Relaxed structures from a DFT study of N on O's site in amorphous InGaZnO4 (cooled at 270 K/ps)

They can include metastable forms and reference structures, such as a clean host or a free molecule. Learned potentials proposed many of the starting structures, and made any amorphous part.

A periodic cell (Ga24In24NO95Zn24, charge -1), relaxed in HSE06:
168
Lattice="12.9558 0 0 0 12.9558 0 0 0 12.9558" pbc="T T T"
O 4.543 4.415 0.154
Zn 4.564 11.962 0.342
Ga 10.128 5.19 0.422
O 9.428 6.87 0.356
O 10.493 1.56 0.557
Zn 4.411 2.15 0.668
Zn 7.572 3.488 0.732
Ga 1.944 10.557 0.709
Ga 5.304 6.001 0.933
O 0.145 10.508 0.906
O 5.957 10.609 0.957
O 7.853 12.859 1.062
Zn 11.98 0.224 1.18
O 2.493 1.435 1.248
O 11.697 4.622 1.21
O 3.771 6.991 1.33
O 9.98 9.783 1.333
O 9.28 3.917 1.42
In 0.455 5.761 1.399
O 1.801 4.18 1.535
O 12.269 7.607 1.477
O 4.89 0.343 1.678
O 6.176 2.613 1.811
Zn 10.083 7.894 1.783
Ga 10.881 2.953 1.855
O 12.537 1.967 1.993
O 3.109 10.216 2.041
Zn 9.142 11.616 2.038
Ga 1.278 2.535 2.128
Ga 6.596 0.797 2.177
O 6.184 5.423 2.433
In 11.758 10.413 2.449
N 10.91 12.255 2.495
Zn 3.78 8.355 2.666
Ga 6.109 10.307 2.805
Zn 3.297 0.617 2.949
O 5.707 8.561 3.002
Ga 5.802 3.793 3.254
O 7.825 10.819 3.256
O 1.043 6.255 3.367
O 10.338 7.197 3.503
O 10.4 2.523 3.604
Zn 10.843 0.666 3.768
O 4.058 3.939 3.759
Zn 2.777 5.465 3.818
Zn 6.211 6.873 3.784
In 12.38 7.406 3.826
Ga 3.157 10.783 3.843
O 7.218 0.641 3.878
O 1.686 2.094 3.894
O 12.683 9.449 3.941
O 4.953 11.331 3.872
O 2.109 12.252 4.003
O 4.407 1.407 4.37
O 3.03 9.061 4.434
O 7.169 3.466 4.468
O 4.394 6.572 4.681
Ga 3.14 2.721 4.94
Ga 8.382 11.243 4.931
Ga 8.028 1.864 5.047
O 7.603 6.614 5.042
Zn 11.158 3.14 5.231
O 9.406 12.808 5.201
In 9.369 7.671 5.272
In 5.518 12.875 5.264
In 1.113 0.546 5.38
O 11.994 0.926 5.491
O 9.396 9.793 5.476
O 2.372 4.465 5.587
Ga 4.037 8.144 5.653
In 8.18 4.735 5.791
Zn 12.406 9.584 5.808
O 11.556 7.729 5.875
O 9.345 2.819 6.07
O 12.156 4.4 6.226
O 7.061 11.543 6.186
Zn 3.996 5.459 6.339
O 2.477 1.69 6.406
O 5.346 9.202 6.393
Ga 10.799 12.817 6.424
O 6.85 1.341 6.458
O 9.753 5.91 6.56
Ga 0.981 4.569 6.802
O 11.447 11.145 6.791
O 4.252 12.277 6.832
Ga 11.578 6.188 7.008
O 3.228 7.159 6.976
O 0.914 9.531 7.038
O 0.433 6.261 7.407
O 8.452 8.236 7.469
Ga 6.625 8.481 7.524
In 9.828 9.864 7.542
O 0.932 12.607 7.492
O 4.799 4.332 7.627
O 7.342 4.368 7.59
In 7.742 12.734 7.705
O 9.793 0.546 7.872
Zn 10.293 2.505 7.986
In 6.178 2.599 8.007
In 1.616 7.886 7.968
In 4.694 10.654 7.971
In 2.968 0.503 8.088
O 1.72 3.758 8.24
O 5.756 7.032 8.178
Zn 8.937 6.474 8.349
In 0.017 10.743 8.419
O 12.157 2.179 8.629
O 11.399 9.287 8.718
Ga 0.05 0.612 8.838
Ga 6.285 5.339 8.832
O 3.342 9.312 8.836
O 4.305 1.947 8.908
O 10.845 6.576 8.903
O 6.359 9.736 8.885
O 8.823 11.162 8.885
O 6.891 0.831 9.204
O 9.751 3.871 9.161
In 3.537 3.969 9.227
In 4.256 7.565 9.615
O 3.916 12.006 9.553
O 11.901 12.268 9.596
O 1.59 1.038 9.797
O 7.782 6.037 9.792
O 2.129 7.092 9.809
In 0.716 3.112 9.949
O 6.414 3.556 9.912
In 9.898 12.674 9.925
Ga 10.896 5.053 9.995
O 4.775 5.586 10.106
Zn 7.877 9.763 10.055
O 12.656 4.865 10.238
Ga 11.069 8.242 10.174
O 0.991 10.639 10.219
In 5.153 0.65 10.429
In 8.382 3.528 10.741
O 9.251 8.332 10.697
In 2.956 10.378 10.698
O 2.289 4.349 10.834
Ga 0.94 6.111 10.803
O 10.091 1.516 10.905
O 12.42 7.372 11.099
O 4.303 8.761 11.433
Zn 12.574 11.358 11.397
Zn 5.577 4.418 11.488
O 9.957 4.886 11.558
O 11.379 9.79 11.579
In 8.05 6.711 11.745
O 3.903 1.609 11.831
O 5.808 12.248 11.801
O 9.003 12.169 11.823
Zn 11.757 1.719 11.917
O 0.502 2.514 11.928
O 7.611 9.889 11.993
In 1.889 0.896 12.106
O 7.718 2.139 12.199
O 7.328 4.778 12.259
Zn 9.59 9.679 12.357
O 12.858 12.936 12.42
Ga 9.055 0.977 12.526
O 1.86 9.151 12.457
O 2.776 11.767 12.501
O 1.535 6.273 12.586
Zn 3.041 7.659 12.632
Ga 7.287 11.629 12.61
Zn 2.608 4.436 12.724
In 12.79 8.642 12.7
Zn 5.869 9.041 12.687
O 6.278 7.185 12.823
